Relaxed surfaces of ScHf2N3 (P-3m1)

Miller indices refer to the conventional cell with roughly a = 3.2 Å, c = 7.8 Å. A slab's termination, or an adsorbate's site, needn't be the most stable one. Unless it was free, the lattice is the bulk crystal's, which may come from another functional.

A (01-12) slab (10 Hf, 15 N and 5 Sc atoms), relaxed in r2SCAN:
30
Lattice="3.1922 0 0 0 9.579 0 0 0 24.0531" pbc="T T F"
N 1.596 4.772 7.446
N 1.596 1.645 7.508
N 1.596 7.956 7.494
Sc 0 0.004 7.581
Hf 0 3.181 7.619
Hf 0 6.384 7.627
N 0 3.196 9.728
Sc 1.596 1.581 9.801
Hf 1.596 4.803 9.788
N 0 6.391 9.761
Hf 1.596 7.981 9.769
N 0 9.565 9.773
N 1.596 1.586 12.02
Sc 0 3.191 12.027
N 1.596 4.796 12.033
Hf 0 6.373 12.001
N 1.596 7.981 12.027
Hf 0 0.01 12.052
Hf 1.596 1.58 14.265
N 0 3.187 14.325
Sc 1.596 4.802 14.252
N 0 6.396 14.28
Hf 1.596 7.98 14.284
N 0 9.571 14.292
Hf 0 3.202 16.434
Hf 0 9.578 16.426
N 1.596 4.738 16.545
Sc 0 6.379 16.472
N 1.596 1.61 16.607
N 1.596 8.006 16.559

A (01-12) slab with Hf2N4 beyond the crystal's formula (22 Hf, 34 N and 10 Sc atoms), relaxed in r2SCAN:
66
Lattice="3.1922 0 0 0 19.1579 0 0 0 26.3106" pbc="T T F"
N 1.596 1.646 7.526
N 1.596 4.676 7.51
N 1.596 17.655 7.547
Sc 0 0.028 7.606
Hf 0 6.36 7.584
N 1.596 7.63 7.602
N 1.596 14.718 7.602
Hf 0 16.001 7.589
Hf 0 3.139 7.652
Hf 1.596 8.114 9.613
Hf 1.596 14.21 9.594
N 0 6.397 9.713
N 0 15.949 9.722
N 0 -0.001 9.778
Sc 1.596 1.583 9.835
N 0 3.194 9.754
Hf 1.596 4.765 9.834
N 0 9.594 9.816
N 0 12.752 9.8
Hf 1.596 17.62 9.792
Sc 1.596 11.172 9.865
N 1.596 7.987 11.935
Sc 0 3.199 12.026
N 1.596 4.807 12.038
Hf 0 6.4 12.018
N 1.596 11.164 12.028
N 1.596 14.393 11.959
Hf 0 15.937 11.992
N 1.596 17.536 12.036
Hf 0 19.154 12.03
N 1.596 1.586 12.094
Hf 0 9.568 12.073
Sc 0 12.774 12.06
Hf 1.596 7.989 14.238
N 0 15.971 14.216
N 0 0.022 14.275
Hf 1.596 1.621 14.319
Sc 1.596 4.783 14.251
N 0 6.393 14.282
Hf 1.596 11.157 14.293
N 0 12.75 14.272
Sc 1.596 14.359 14.285
Hf 1.596 17.561 14.281
N 0 3.164 14.351
N 0 9.57 14.376
Sc 0 6.385 16.445
N 1.596 4.805 16.511
N 1.596 7.963 16.494
Hf 0 12.792 16.476
Sc 0 15.974 16.476
N 1.596 17.558 16.533
Hf 0 19.095 16.518
N 1.596 1.608 16.589
N 1.596 11.161 16.597
N 1.596 14.363 16.556
Hf 0 3.347 16.716
Hf 0 9.443 16.697
Hf 1.596 1.556 18.722
N 0 2.84 18.708
N 0 9.927 18.708
Hf 1.596 11.197 18.727
Hf 1.596 14.418 18.658
Sc 1.596 17.529 18.705
N 0 12.881 18.8
N 0 15.911 18.784
N 0 19.06 18.764

A (01-12) slab with Hf2NSc beyond the crystal's formula (20 Hf, 28 N and 10 Sc atoms), relaxed in r2SCAN:
58
Lattice="6.3843 0 0 0 9.579 0 0 0 24.0531" pbc="T T F"
N 1.596 4.768 7.437
N 1.596 1.635 7.476
N 4.788 4.784 7.459
N 1.596 7.973 7.502
N 4.788 7.963 7.496
Hf 0.056 3.242 7.59
Hf 3.136 3.242 7.59
Hf 3.201 6.368 7.628
Hf 6.375 6.368 7.628
Sc 0.065 9.518 7.556
Sc 3.127 9.518 7.556
N 3.194 3.206 9.747
N 6.382 3.206 9.747
Sc 1.596 1.584 9.763
Sc 4.788 1.594 9.835
Hf 1.596 4.767 9.771
Hf 4.788 4.758 9.793
N 3.201 6.384 9.761
N 6.376 6.384 9.761
Hf 1.596 8.002 9.777
Hf 4.788 8.017 9.768
N 0.001 9.562 9.777
N 3.192 9.562 9.777
Hf 0 0.005 12.034
Hf 3.192 0.005 12.034
N 1.596 1.574 12.022
N 4.788 1.583 12.032
Sc 0.011 3.191 12.027
Sc 3.182 3.191 12.027
N 1.596 4.809 12.031
N 4.788 4.799 12.021
Hf 0 6.378 12.019
Hf 3.192 6.378 12.019
N 1.596 7.981 12.027
N 4.788 7.981 12.027
Sc 4.788 4.789 14.218
Hf 1.596 1.615 14.282
Hf 4.788 1.625 14.26
N 3.194 3.176 14.306
N 6.382 3.176 14.306
Sc 1.596 4.799 14.29
N 0.001 6.4 14.276
N 3.192 6.4 14.276
Hf 4.788 7.945 14.285
Hf 1.596 7.959 14.277
N 3.201 9.578 14.292
N 6.376 9.578 14.292
Hf 3.201 0.014 16.425
Hf 6.375 0.014 16.425
Hf 0.056 3.141 16.463
Hf 3.136 3.141 16.463
Sc 0.065 6.443 16.498
Sc 3.127 6.443 16.498
N 1.596 1.615 16.616
N 4.788 1.599 16.594
N 1.596 4.747 16.578
N 1.596 7.988 16.551
N 4.788 7.999 16.557
